Relaxed structures: Eu on InAlAs2(001)

The contact is strained to fit the semiconductor's face, in one or more orientations, and the learned potential PET-MAD chose the terminations. DFT then relaxed each cell, with the semiconductor's middle held.

A periodic cell with two interfaces (Al16As37Eu24In17), relaxed in r2SCAN:
94
Lattice="8.3112 0 0 0 8.3112 0 3.0482 3.331 38.947" pbc="T T T"
As 2.078 0 0
As 6.233 0 0
As 2.078 4.156 0
As 6.233 4.156 0
In 2.078 2.078 1.603
In 6.233 2.078 1.603
In 2.078 6.233 1.603
In 6.233 6.233 1.603
As 4.156 2.078 3.206
As 8.311 2.078 3.206
As 4.156 6.233 3.206
As 8.311 6.233 3.206
Al 4.156 4.156 4.554
Al 8.311 4.156 4.554
Al 4.156 8.311 4.554
Al 8.311 8.311 4.554
As 2.075 4.18 5.933
As 2.077 8.349 5.893
As 6.23 8.349 5.928
As 6.23 4.153 5.961
In 2.064 2.089 7.515
In 2.062 6.296 7.491
In 6.216 6.273 7.515
In 6.213 2.079 7.598
As 4.088 2.1 9.243
As 8.341 2.105 9.229
As 4.126 6.345 9.169
As 8.303 6.354 9.165
Al 9.012 4.283 10.348
Al 3.414 4.284 10.371
Al 3.404 8.327 10.562
Al 8.999 8.345 10.557
Eu 6.183 2.148 11.704
Eu 6.193 6.382 11.673
Eu 2.046 2.264 12.443
As 4.287 4.294 12.647
As 8.105 4.29 12.588
Eu 2.01 6.277 12.942
As 4.184 8.437 12.944
As 8.189 8.464 12.955
Eu 6.179 8.032 15.257
Eu 8.018 3.627 15.399
Eu 3.987 3.864 15.5
Eu 1.959 8.883 15.564
As 1.92 3.276 17.577
Eu 9.07 6.135 18.05
Eu 4.051 9.539 18.351
Eu 7.855 1.833 18.76
Eu 4.849 5.595 18.805
As 5.162 3.015 20.522
Eu 2.278 3.53 20.661
Eu 6.122 8.581 21.285
Eu 7.65 4.38 21.442
Eu 2.331 7.437 21.484
As 8.778 9.756 22.039
Eu 4.723 5.016 23.044
As 9.901 5.098 23.364
As 4.759 7.917 23.729
Eu 2.961 10.305 24.028
Eu 7.799 7.524 24.362
Eu 7.914 3.146 24.924
Eu 2.864 6.633 25.618
In 4.728 3.631 26.221
As 9.643 9.244 26.261
In 7.12 5.953 27.121
Eu 5.163 8.812 28.098
In 6.683 3.32 28.264
In 4.3 5.634 28.315
Eu 10.074 3.098 28.495
Eu 9.44 7.705 28.947
In 7.138 5.485 30.109
As 7.43 9.673 30.079
As 3.205 9.505 30.281
As 2.707 5.349 30.438
Al 7.234 3.249 31.626
Al 7.223 7.687 31.616
Al 3.078 3.223 31.735
Al 3.096 7.501 31.727
As 5.171 3.319 33.046
As 5.181 7.488 33.042
As 9.284 7.513 33.047
As 9.284 3.316 33.067
In 5.126 5.409 34.649
In 9.282 5.409 34.649
In 5.126 9.564 34.649
In 9.282 9.564 34.649
As 3.048 5.409 36.252
As 7.204 5.409 36.252
As 3.048 9.564 36.252
As 7.204 9.564 36.252
Al 3.048 3.331 37.599
Al 7.204 3.331 37.599
Al 3.048 7.487 37.599
Al 7.204 7.487 37.599

A periodic cell with two interfaces (Al20As46Eu29In20), relaxed in r2SCAN:
115
Lattice="4.1556 8.3112 0 -8.3112 4.1556 0 0.4991 -4.8193 36.9739" pbc="T T T"
As -6.233 4.156 0
As -2.078 4.156 0
As 2.078 4.156 0
As -2.078 8.311 0
As 2.078 8.311 0
In -2.078 2.078 1.603
In -6.233 6.233 1.603
In -2.078 6.233 1.603
In 2.078 6.233 1.603
In -2.078 10.389 1.603
As -4.156 2.078 3.206
As 0 2.078 3.206
As -4.156 6.233 3.206
As 0 6.233 3.206
As -4.156 10.389 3.206
Al 0 0 4.554
Al -4.156 4.156 4.554
Al 0 4.156 4.554
Al -4.156 8.311 4.554
Al 0 8.311 4.554
As 2.076 4.097 5.891
As -6.232 4.182 5.914
As -2.06 4.226 5.897
As 2.083 8.241 5.93
As -2.067 8.294 5.922
In -2.048 2.119 7.393
In -2.029 10.414 7.487
In 2.02 6.093 7.566
In -6.189 6.22 7.585
In -2.005 6.243 7.604
As -4.075 2.064 9.095
As -4.086 6.428 9.215
As -0.065 2.21 9.273
As -3.992 10.557 9.314
As -0.167 6.16 9.607
Eu -2.115 -0.108 9.903
Al -4.171 4.211 10.277
Al -7.189 4.433 10.399
Al -1.209 4.142 10.626
Eu 2.16 4.075 10.592
Eu -1.992 8.589 10.555
Al 4.127 6.718 11.975
Eu -3.048 2.178 12.387
Al -5.732 3.852 12.453
As -4.185 8.573 12.776
Eu -3.066 5.805 12.905
As -0.302 3.861 12.961
Eu 0.981 6.686 13.152
Eu 0.037 0.917 13.884
Eu -2.036 9.553 14.576
As -2.879 0.801 15.057
Eu 2.523 3.474 15.054
Eu -1.579 3.59 15.666
As -2.98 6.357 15.889
Eu -0.276 7.424 16.915
Eu -0.772 -0.928 16.993
As 0.57 1.85 17.033
Eu -5.127 4.438 17.13
Eu 1.414 4.447 18.324
Eu -3.356 7.651 18.536
Eu -2.142 3.122 19.122
As -0.198 -2.067 19.905
Eu 0.788 0.95 20.069
As -4.441 4.9 20.356
Eu 1.163 7.196 20.481
Eu -5.535 1.838 20.735
As 0.138 4.007 21.048
Eu 3.149 3.71 21.392
Eu -2.041 6.034 22.06
Eu -1.723 2.103 22.536
Eu -0.496 -1.364 23.324
As -3.909 -0.548 23.269
Eu -5.145 4.748 23.589
In -5.994 1.279 24.01
Eu 0.73 4.732 24.127
As -4.347 7.969 24.242
As -2.362 4.186 24.546
In 0.45 1.509 25.241
Eu -2.894 1.04 25.534
Eu -2.052 6.805 26.011
In -1.401 -1.704 26.566
In -5.738 1.699 26.95
In -5.757 4.452 26.879
Eu 2.586 3.432 27.111
Eu -1.559 3.515 27.373
As 0.464 5.575 28.124
As 0.41 1.428 28.31
As -3.665 5.551 28.321
As 0.385 -2.778 28.385
As -3.526 1.386 28.442
Al -3.642 -0.743 29.652
Al 0.425 -0.638 29.693
Al -3.788 3.48 29.772
Al 0.523 3.538 29.758
Al -3.637 7.585 29.774
As -5.704 -0.675 31.061
As -1.618 -0.68 31.082
As -5.832 3.494 31.095
As -1.611 3.503 31.053
As 2.582 3.495 31.089
In -1.579 -2.742 32.676
In -5.734 1.414 32.676
In -1.579 1.414 32.676
In 2.577 1.414 32.676
In -1.579 5.57 32.676
As 0.499 -2.742 34.279
As -3.657 1.414 34.279
As 0.499 1.414 34.279
As -3.657 5.57 34.279
As 0.499 5.57 34.279
Al -3.657 -0.664 35.626
Al 0.499 -0.664 35.626
Al -3.657 3.492 35.626
Al 0.499 3.492 35.626
Al -3.657 7.648 35.626

A periodic cell with two interfaces (Al20As47Eu28In21), relaxed in r2SCAN:
116
Lattice="4.1556 8.3112 0 -8.3112 4.1556 0 -1.8152 2.2529 38.2174" pbc="T T T"
As -6.233 4.156 0
As -2.078 4.156 0
As 2.078 4.156 0
As -2.078 8.311 0
As 2.078 8.311 0
In -2.078 2.078 1.603
In -6.233 6.233 1.603
In -2.078 6.233 1.603
In 2.078 6.233 1.603
In -2.078 10.389 1.603
As 0 2.078 3.206
As -4.156 6.233 3.206
As 0 6.233 3.206
As -4.156 10.389 3.206
As 0 10.389 3.206
Al -4.156 4.156 4.554
Al 0 4.156 4.554
Al -4.156 8.311 4.554
Al 0 8.311 4.554
Al -4.156 12.467 4.554
As -2.084 4.003 5.889
As -6.245 4.189 5.917
As -6.224 8.28 5.916
As -2.081 8.257 5.937
As 2.083 8.319 5.904
In -2.053 6.071 7.45
In 2.105 6.236 7.466
In -2.032 10.396 7.477
In -2.053 1.983 7.64
In -6.345 6.247 7.593
As -4.182 6.046 9.115
As 0.059 5.974 9.059
As -4.106 10.439 9.164
As -0.056 10.422 9.224
As -0.035 2.263 9.339
Al -0.673 8.12 9.968
Al -3.492 8.156 10.123
Al -7.689 4.301 10.425
Eu -1.934 5.423 11.22
Al -5.353 5.153 11.308
Eu -2.198 1.665 11.4
Eu -6.226 10.009 11.581
Eu -2.021 10.205 11.748
As -0.134 7.801 12.436
Al -4.56 7.369 12.451
As -4.407 12.179 12.712
In -4.301 3.63 13.72
As -1.552 3.615 13.842
Eu -7.09 6.184 14.258
Eu -2.071 6.684 14.517
Eu 1.608 8.943 14.59
As -4.946 8.289 14.732
Eu -3.29 10.734 15.014
As -5.258 4.168 16.309
Eu 1.534 5.863 16.828
Eu -2.234 3.566 16.905
As -1.432 6.383 17.408
Eu -4.54 6.892 17.457
Eu -1.009 9.405 17.478
Eu -3.418 12.361 18.332
Eu -7.773 7.648 19.799
Eu -1.905 6.775 20.319
As -1.715 10.19 20.254
Eu 1.211 9.422 20.846
Eu -4.645 9.509 20.792
Eu -4.971 4.787 21.264
As -1.857 3.826 21.41
Eu 0.223 5.917 22.906
As -2.696 6.996 23.175
Eu -1.826 9.865 23.241
Eu -8.607 5.813 23.373
Eu -5.364 7.503 24.086
As 0.972 9.054 24.154
Eu -2.999 4.068 24.256
As -6.025 4.484 24.301
As 0.106 4.197 25.506
Eu -5.93 10.94 25.698
Eu -1.602 7.096 25.969
Eu -1.4 10.766 26.735
Eu -6.381 6.389 27.167
Eu -1.742 2.231 27.271
In -3.589 4.922 27.703
In -3.987 8.816 27.697
In -4.031 12.071 28.044
In 0.268 5.241 28.172
In 0.368 8.192 28.16
As -5.843 4.315 29.424
As -5.941 8.473 29.549
As -1.922 8.48 29.525
As -1.797 4.324 29.622
As -5.918 12.642 29.829
Al -5.964 6.361 30.893
Al -1.855 6.432 30.941
Al -1.776 10.558 30.868
Al -5.952 10.508 31.031
Al -1.782 2.284 31.07
As -7.989 6.41 32.326
As -3.92 6.401 32.301
As 0.234 6.405 32.316
As -3.834 10.559 32.303
As 0.251 10.571 32.315
In -3.893 4.331 33.919
In -8.049 8.486 33.919
In -3.893 8.486 33.919
In 0.263 8.486 33.919
In -3.893 12.642 33.919
As -5.971 4.331 35.522
As -1.815 4.331 35.522
As -5.971 8.486 35.522
As -1.815 8.486 35.522
As -5.971 12.642 35.522
Al -1.815 2.253 36.87
Al -5.971 6.408 36.87
Al -1.815 6.408 36.87
Al -5.971 10.564 36.87
Al -1.815 10.564 36.87

A periodic cell with two interfaces (Al16As39Eu21In18), relaxed in r2SCAN:
94
Lattice="4.1556 4.1556 0 -8.3112 8.3112 0 -1.4177 3.1677 38.1618" pbc="T T T"
As -2.078 4.156 0
As 2.078 4.156 0
As -6.233 8.311 0
As -2.078 8.311 0
In -2.078 6.233 1.603
In 2.078 6.233 1.603
In -6.233 10.389 1.603
In -2.078 10.389 1.603
As 0 2.078 3.206
As -4.156 6.233 3.206
As 0 6.233 3.206
As -4.156 10.389 3.206
Al 0 4.156 4.554
Al -4.156 8.311 4.554
Al 0 8.311 4.554
Al -4.156 12.467 4.554
As -2.064 4.187 5.906
As 2.079 4.193 5.901
As -6.245 8.274 5.941
As -2.091 8.306 5.91
In 2.013 6.275 7.516
In -6.166 10.413 7.47
In -2.127 6.247 7.558
In -2.014 10.331 7.586
As 0.035 2.157 9.123
As -4.151 6.31 9.174
As -0.021 6.354 9.17
As -4.21 10.375 9.256
Al -0.061 4.269 10.443
Al -4.25 12.515 10.451
Al 0.111 8.451 10.573
Al -6.084 10.224 10.879
As 2.004 4.14 11.878
Eu -3.881 7.369 11.95
As -1.99 4.365 11.97
As -6.714 8.383 12.213
As -1.261 8.764 12.59
Eu 0.142 6.216 13.213
Eu -0.253 2.224 13.287
Eu -2.83 10.367 14.496
Eu -3.212 5.053 14.912
As -4.4 7.822 15.418
As 2.314 6.538 15.778
Eu 0.187 4.54 16.705
In -2.064 7.447 17.254
In -4.877 9.896 17.335
Eu -4.245 13.142 17.573
Eu -5.281 6.597 18.005
Eu 1.163 7.578 18.387
Eu -7.095 11.342 20.083
Eu -3.488 9.325 20.354
Eu -1.406 5.956 20.518
Eu 2.1 5.769 21.992
As -5.027 11.083 22.207
Eu -6.522 8.387 22.543
As -2.627 7.687 22.623
As -0.585 4.096 22.809
Eu 0.046 9.241 22.814
Eu -3.452 9.745 24.479
Eu -6.56 11.592 24.686
Eu -1.23 6.309 24.909
Eu 2.493 6.885 25.413
As -3.721 12.933 25.382
As 0.271 8.951 25.875
Eu -5.627 7.382 26.67
In 0.466 4.519 27.458
In -3.313 9.217 27.859
In -7.705 9.978 27.887
In -3.148 6.346 28.148
Eu 0.635 7.429 28.561
As -5.567 9.362 29.434
As -5.671 13.542 29.406
As -1.253 5.209 29.627
As -1.305 9.486 29.625
Al -5.55 11.473 30.776
Al -5.636 7.389 30.925
Al -1.323 3.048 30.962
Al -1.441 7.361 31.015
As -3.537 7.337 32.269
As 0.701 7.326 32.26
As -7.569 11.47 32.251
As -3.546 11.483 32.255
In -3.496 5.245 33.863
In 0.66 5.245 33.863
In -7.651 9.401 33.863
In -3.496 9.401 33.863
As -1.418 5.245 35.466
As -5.573 9.401 35.466
As -1.418 9.401 35.466
As -5.573 13.557 35.466
Al -1.418 3.168 36.814
Al -5.573 7.323 36.814
Al -1.418 7.323 36.814
Al -5.573 11.479 36.814
